Relaxed point defects in InGa3N4 (I-42m)

Each is one defect in a periodic cell, named by the atoms that it adds and removes. Nearby atoms may have rearranged, and its site needn't be the most stable one. Unless it was free, the lattice is the bulk crystal's, which may come from another functional.

One N vacancy (Ga30In10N39, charge +1), loosely relaxed in r2SCAN+rVV10:
79
Lattice="4.6188 0 9.1784 -9.2375 4.6188 0 -4.6188 -9.2375 0" pbc="T T T"
In -13.688 -4.456 0.154
N -10.462 -5.889 1.195
N -5.874 -5.825 1.192
N -8.012 -3.384 1.204
N -3.362 -3.354 1.214
N -10.529 -1.286 1.205
N -5.858 -1.238 1.211
N -1.182 -1.187 1.2
N -8.013 1.219 1.209
N -3.37 1.237 1.21
Ga -11.485 -4.747 2.348
Ga -6.947 -4.597 2.3
Ga -2.324 -4.616 2.28
Ga -9.249 -2.324 2.28
Ga -4.617 -2.297 2.293
Ga -6.935 -0.009 2.289
Ga -2.307 -0.01 2.281
Ga -9.25 2.295 2.278
Ga -4.603 2.284 2.298
Ga -4.753 -6.845 2.362
N -10.34 -3.563 3.346
N -8.169 -5.693 3.368
N -3.555 -5.711 3.352
N -1.082 -3.56 3.359
N -5.689 -3.544 3.367
N -8.185 -1.086 3.356
N -3.539 -1.065 3.375
N 1.063 -1.088 3.38
N -5.698 1.067 3.371
N -1.075 1.069 3.384
In -2.319 -6.939 4.593
Ga -9.24 -4.628 4.591
Ga -4.633 -4.614 4.591
In -6.933 -2.302 4.58
In -2.304 -2.309 4.583
Ga -9.244 -0.008 4.579
Ga -4.618 0.006 4.593
Ga 0.01 0.003 4.613
In -6.919 2.291 4.613
In -2.335 2.31 4.613
N -3.529 -8.171 5.823
N -5.693 -5.695 5.802
N -1.081 -5.698 5.792
N -3.541 -3.552 5.793
N 1.059 -3.553 5.802
N -8.171 -3.542 5.788
N -5.695 -1.073 5.801
N -1.074 -1.072 5.803
N -3.561 1.079 5.825
N -5.69 3.548 5.806
Ga -4.622 -6.935 6.883
Ga -0.014 -6.934 6.871
Ga -6.945 -4.63 6.872
Ga -2.308 -4.622 6.879
Ga -4.612 -2.309 6.863
Ga 0.001 -2.302 6.89
Ga -6.92 0.014 6.874
Ga -2.318 -0.005 6.886
Ga 2.342 -0.002 6.919
Ga -4.621 2.338 6.917
N -5.852 -3.398 7.944
N -8.019 -1.229 7.948
N -1.187 -8.012 8.004
N -3.377 -5.865 7.951
N -1.241 -3.381 7.956
N -3.391 -1.248 7.96
N 1.242 -1.233 7.964
N -5.856 1.237 7.968
N -1.243 1.231 7.957
N -3.396 3.422 8.003
Ga -6.916 -2.296 9.095
Ga -2.307 -6.935 9.162
In -4.61 -4.633 9.163
In 0.013 -4.583 9.174
Ga -2.31 -2.309 9.174
Ga 2.344 -2.269 9.177
In -4.634 -0.018 9.173
In -0.001 0 9.176
Ga -2.328 2.292 9.163

One N vacancy (Ga30In10N39, charge -1), loosely relaxed in r2SCAN+rVV10:
79
Lattice="4.6188 0 9.1784 -9.2375 4.6188 0 -4.6188 -9.2375 0" pbc="T T T"
Ga -6.916 -6.925 0
In -4.626 -4.593 0.001
Ga -2.272 -2.271 0
In -9.269 -0.023 0.008
In -4.608 0.004 0.005
Ga -11.695 -2.304 0.071
In -13.605 -4.508 0.217
N -10.375 -5.993 1.179
N -5.962 -5.742 1.192
N -8.045 -3.351 1.196
N -3.369 -3.348 1.209
N -10.54 -1.255 1.229
N -5.858 -1.238 1.21
N -1.176 -1.211 1.207
N -8.007 1.211 1.208
N -3.335 1.203 1.218
Ga -4.616 -6.796 2.169
Ga -11.531 -4.783 2.181
Ga -6.986 -4.565 2.303
Ga -2.336 -4.601 2.304
Ga -9.281 -2.318 2.284
Ga -4.616 -2.297 2.296
Ga -6.935 -0.013 2.291
Ga -2.253 -0.005 2.297
Ga -4.561 2.248 2.307
Ga -9.231 2.295 2.29
N -10.375 -3.601 3.305
N -1.003 1.116 3.336
N -8.171 -5.697 3.386
N -3.563 -5.647 3.395
N -5.707 -3.522 3.377
N -1.076 -3.548 3.374
N -8.192 -1.084 3.363
N -3.525 -1.07 3.371
N 1.088 -1.112 3.39
N -5.689 1.044 3.379
In -6.897 -6.926 4.577
In -2.336 -6.944 4.552
Ga -9.269 -4.635 4.575
Ga -4.637 -4.59 4.609
Ga -0.012 -4.628 4.59
In -6.946 -2.297 4.599
In -2.31 -2.314 4.602
Ga -4.606 -0.01 4.594
Ga 0.029 0.01 4.579
In -6.911 2.289 4.605
N -3.518 -8.175 5.825
N -5.694 -5.678 5.818
N -1.094 -5.71 5.79
N 1.061 -3.552 5.804
N -8.193 -3.549 5.784
N -3.564 -3.523 5.834
N -5.696 -1.067 5.808
N -1.062 -1.064 5.79
N -3.54 1.074 5.793
N -5.694 3.539 5.812
Ga -4.617 -6.936 6.875
Ga -0.019 -6.938 6.886
Ga -6.958 -4.623 6.893
Ga -2.317 -4.623 6.878
Ga -4.651 -2.301 6.913
Ga 0.006 -2.296 6.882
Ga -6.929 0.007 6.884
Ga -2.313 -0.006 6.87
Ga 2.357 0.004 6.931
Ga -4.608 2.317 6.896
N -3.382 -5.868 7.947
N -1.245 -3.366 7.944
N -8.031 -1.214 7.933
N -1.23 1.21 7.942
N -1.162 -8.033 8.041
N -5.921 -3.359 8.004
N -3.393 -1.228 7.962
N 1.247 -1.234 7.964
N -5.856 1.235 7.963
N -3.384 3.371 7.966
In -4.638 -4.632 9.163
Ga -2.319 -2.304 9.171
Ga -2.31 2.276 9.154

One N vacancy (Ga30In10N39, atomic moments summing to 0.6 μB), loosely relaxed in r2SCAN+rVV10:
79
Lattice="4.6188 0 9.1784 -9.2375 4.6188 0 -4.6188 -9.2375 0" pbc="T T T"
In -4.616 -4.596 0.008
Ga -2.27 -2.264 0.005
In -9.26 -0.025 0
In -4.615 0.004 0.001
In -13.643 -4.441 0.196
N -10.417 -5.943 1.188
N -5.928 -5.778 1.199
N -8.033 -3.364 1.199
N -3.364 -3.349 1.212
N -10.541 -1.28 1.209
N -5.859 -1.238 1.21
N -1.17 -1.185 1.202
N -8.011 1.214 1.206
N -3.356 1.221 1.213
Ga -4.703 -6.855 2.266
Ga -11.492 -4.746 2.257
Ga -6.973 -4.578 2.305
Ga -2.333 -4.615 2.29
Ga -9.267 -2.321 2.284
Ga -4.619 -2.298 2.296
Ga -6.936 -0.01 2.29
Ga -2.285 -0.004 2.293
Ga -9.237 2.3 2.28
Ga -4.582 2.265 2.306
N -10.356 -3.577 3.333
N -8.176 -5.692 3.381
N -3.568 -5.687 3.363
N -1.076 -3.555 3.358
N -5.701 -3.532 3.373
N -8.189 -1.085 3.359
N -3.536 -1.068 3.374
N 1.081 -1.082 3.371
N -5.697 1.057 3.377
N -1.064 1.09 3.384
In -2.333 -6.938 4.571
Ga -9.256 -4.629 4.589
Ga -4.635 -4.607 4.593
Ga -0.008 -4.625 4.582
In -6.941 -2.301 4.59
In -2.301 -2.311 4.584
Ga -4.615 0 4.596
Ga 0.015 0.01 4.596
In -6.919 2.298 4.605
In -2.319 2.313 4.604
N -3.524 -8.174 5.824
N -5.695 -5.688 5.807
N -1.084 -5.704 5.789
N 1.063 -3.554 5.804
N -8.182 -3.544 5.79
N -3.542 -3.542 5.8
N -5.698 -1.07 5.805
N -1.065 -1.072 5.797
N -3.559 1.077 5.819
N -5.694 3.543 5.812
Ga -4.621 -6.935 6.877
Ga -0.016 -6.936 6.882
Ga -6.951 -4.631 6.88
Ga -2.309 -4.623 6.877
Ga -4.616 -2.307 6.872
Ga 0.005 -2.301 6.889
Ga -6.926 0.007 6.887
Ga -2.314 -0.006 6.877
Ga 2.348 0.003 6.926
Ga -4.617 2.33 6.916
N -3.378 -5.867 7.945
N -5.857 -3.391 7.945
N -1.238 1.223 7.949
N -1.178 -8.018 8.021
N -1.239 -3.379 7.954
N -8.018 -1.237 7.959
N -3.389 -1.24 7.959
N 1.245 -1.233 7.967
N -5.859 1.235 7.972
N -3.397 3.408 7.995
Ga -6.952 -2.338 9.144
Ga -2.304 -6.926 9.172
In -4.62 -4.638 9.163
Ga -2.313 -2.309 9.173
Ga -2.322 2.287 9.157

One N vacancy (Ga30In10N39, charge +2, atomic moments summing to 0.6 μB), loosely relaxed in r2SCAN+rVV10:
79
Lattice="4.6188 0 9.1784 -9.2375 4.6188 0 -4.6188 -9.2375 0" pbc="T T T"
In -13.801 -4.569 0.047
N -10.45 -5.898 1.188
N -5.89 -5.818 1.188
N -8.019 -3.379 1.198
N -3.375 -3.363 1.213
N -10.532 -1.286 1.204
N -5.861 -1.242 1.211
N -1.207 -1.213 1.212
N -8.008 1.223 1.214
N -3.369 1.229 1.205
Ga -6.965 -4.58 2.304
Ga -2.332 -4.613 2.277
Ga -9.247 -2.324 2.279
Ga -4.624 -2.3 2.293
Ga -6.933 -0.014 2.289
Ga -2.322 -0.014 2.283
Ga -9.25 2.283 2.282
Ga -4.589 2.268 2.302
Ga -4.837 -6.77 2.437
Ga -11.405 -4.831 2.427
N -8.171 -5.696 3.37
N -3.557 -5.706 3.356
N -10.332 -3.56 3.354
N -1.085 -3.567 3.352
N -5.695 -3.545 3.367
N -8.187 -1.087 3.353
N -3.543 -1.071 3.374
N 1.061 -1.09 3.377
N -5.697 1.064 3.37
N -1.078 1.063 3.378
In -2.324 -6.939 4.592
Ga -9.234 -4.634 4.604
Ga -4.637 -4.602 4.598
In -6.935 -2.301 4.578
In -2.301 -2.312 4.576
Ga -9.249 -0.013 4.574
Ga -4.62 -0.003 4.589
Ga 0.008 0.001 4.612
In -6.919 2.275 4.621
In -2.348 2.307 4.624
N -3.534 -8.172 5.817
N -5.693 -5.7 5.795
N -1.084 -5.7 5.786
N -3.537 -3.553 5.787
N 1.05 -3.555 5.796
N -8.17 -3.544 5.791
N -5.696 -1.075 5.799
N -1.074 -1.074 5.795
N -3.562 1.07 5.823
N -5.693 3.542 5.811
Ga -4.593 -2.302 6.846
Ga -4.624 -6.938 6.881
Ga -0.017 -6.932 6.856
Ga -6.94 -4.632 6.859
Ga -2.308 -4.625 6.874
Ga -0.008 -2.307 6.883
Ga -6.921 0.025 6.855
Ga -2.313 -0.01 6.883
Ga 2.318 -0.013 6.904
Ga -4.629 2.316 6.906
N -3.381 -5.866 7.945
N -5.841 -3.41 7.926
N -8.031 -1.219 7.932
N -1.207 -8 7.986
N -1.247 -3.383 7.951
N -3.39 -1.247 7.958
N 1.236 -1.242 7.96
N -5.859 1.23 7.97
N -1.24 1.225 7.953
N -3.376 3.401 7.987
Ga -6.825 -2.204 8.995
Ga -2.322 -6.932 9.161
In -4.602 -4.633 9.159
In -0.001 -4.581 9.169
Ga -2.31 -2.309 9.171
Ga 2.318 -2.293 9.171
In -4.615 -0.006 9.171
In -0.005 -0.009 9.174
Ga -2.316 2.276 9.165
